Relaxed surfaces of Hf2Ge2PS (P4/nmm)

Miller indices refer to the conventional cell with roughly a = 3.6 Å, c = 16.1 Å. A slab's termination, or an adsorbate's site, needn't be the most stable one. Unless it was free, the lattice is the bulk crystal's, which may come from another functional.

A (001) slab (4 Ge, 4 Hf, 2 P and 2 S atoms), relaxed in r2SCAN:
12
Lattice="3.5986 0 0 0 3.5986 0 0 0 29.2275" pbc="T T F"
S 0.9 0.9 7.419
Hf 2.699 2.699 8.365
Ge 2.699 0.9 10.561
Ge 0.9 2.699 10.561
Hf 0.9 0.9 12.827
P 2.699 2.699 13.676
P 0.9 0.9 15.551
Hf 2.699 2.699 16.401
Ge 2.699 0.9 18.667
Ge 0.9 2.699 18.667
Hf 0.9 0.9 20.863
S 2.699 2.699 21.809

A (001) slab with H added as an adsorbate (8 Ge, 1 H, 8 Hf, 4 P and 4 S atoms), relaxed in r2SCAN with the first 16 atoms held:
25
Lattice="3.5986 3.5986 0 -3.5986 3.5986 0 0 0 29.2275" pbc="T T F"
S 0.9 0.9 6.169
S 0.9 4.498 6.169
Hf -0.9 2.699 7.115
Hf 2.699 2.699 7.115
Ge -0.9 0.9 9.311
Ge -2.699 2.699 9.311
Ge 0.9 2.699 9.311
Ge -0.9 4.498 9.311
Hf 0.9 0.9 11.577
Hf 0.9 4.498 11.577
P -0.9 2.699 12.426
P 2.699 2.699 12.426
P 0.9 0.9 14.301
P 0.9 4.498 14.301
Hf -0.9 2.699 15.151
Hf 2.699 2.699 15.151
Ge -0.9 0.9 17.25
Ge -0.9 4.498 17.438
Ge -2.699 2.699 17.467
Ge 0.9 2.699 17.467
H -0.9 0.9 18.941
Hf -2.638 4.498 19.667
Hf 0.839 4.498 19.667
S -0.9 2.742 20.693
S -0.9 6.254 20.693

A (001) slab with H added as an adsorbate (8 Ge, 1 H, 8 Hf, 4 P and 4 S atoms), relaxed in r2SCAN with the first 16 atoms held:
25
Lattice="3.5986 3.5986 0 -3.5986 3.5986 0 0 0 29.2275" pbc="T T F"
S 0.9 0.9 6.169
S 0.9 4.498 6.169
Hf -0.9 2.699 7.115
Hf 2.699 2.699 7.115
Ge -0.9 0.9 9.311
Ge -2.699 2.699 9.311
Ge 0.9 2.699 9.311
Ge -0.9 4.498 9.311
Hf 0.9 0.9 11.577
Hf 0.9 4.498 11.577
P -0.9 2.699 12.426
P 2.699 2.699 12.426
P 0.9 0.9 14.301
P 0.9 4.498 14.301
Hf -0.9 2.699 15.151
Hf 2.699 2.699 15.151
Ge 0.9 2.703 17.409
Ge -0.896 4.498 17.409
Ge 2.695 4.498 17.409
Ge 0.9 6.294 17.409
Hf 0.9 4.498 19.633
Hf 0.9 0.9 19.72
S -0.9 2.699 20.523
S 2.699 2.699 20.523
H 0.9 0.9 21.549

A (001) slab with CO added as an adsorbate (1 C, 8 Ge, 8 Hf, 1 O, 4 P and 4 S atoms), relaxed in r2SCAN with the first 16 atoms held:
26
Lattice="3.5986 3.5986 0 -3.5986 3.5986 0 0 0 29.2275" pbc="T T F"
S 0.9 0.9 6.169
S 0.9 4.498 6.169
Hf -0.9 2.699 7.115
Hf 2.699 2.699 7.115
Ge -0.9 0.9 9.311
Ge -2.699 2.699 9.311
Ge 0.9 2.699 9.311
Ge -0.9 4.498 9.311
Hf 0.9 0.9 11.577
Hf 0.9 4.498 11.577
P -0.9 2.699 12.426
P 2.699 2.699 12.426
P 0.9 0.9 14.301
P 0.9 4.498 14.301
Hf -0.9 2.699 15.151
Hf 2.699 2.699 15.151
Ge -0.894 0.9 17.423
Ge -2.698 2.705 17.422
Ge 0.9 2.693 17.422
Ge -0.903 4.498 17.421
Hf -2.697 4.498 19.627
Hf 0.901 4.498 19.64
S -0.898 2.698 20.56
S -0.898 6.298 20.56
C 0.901 4.498 21.988
O 0.902 4.498 23.118

A (001) slab with CO added as an adsorbate (1 C, 8 Ge, 8 Hf, 1 O, 4 P and 4 S atoms), relaxed in r2SCAN with the first 16 atoms held:
26
Lattice="3.5986 3.5986 0 -3.5986 3.5986 0 0 0 29.2275" pbc="T T F"
S 0.9 0.9 6.169
S 0.9 4.498 6.169
Hf -0.9 2.699 7.115
Hf 2.699 2.699 7.115
Ge -0.9 0.9 9.311
Ge -2.699 2.699 9.311
Ge 0.9 2.699 9.311
Ge -0.9 4.498 9.311
Hf 0.9 0.9 11.577
Hf 0.9 4.498 11.577
P -0.9 2.699 12.426
P 2.699 2.699 12.426
P 0.9 0.9 14.301
P 0.9 4.498 14.301
Hf -0.9 2.699 15.151
Hf 2.699 2.699 15.151
Ge -2.699 2.7 17.418
Ge 0.899 2.699 17.417
Ge -0.9 4.499 17.419
Ge 2.697 4.498 17.416
Hf 0.897 0.901 19.616
Hf 0.9 4.498 19.616
S -0.904 2.702 20.557
S -0.9 6.295 20.557
O -2.726 4.451 23.509
C -2.651 3.423 23.964
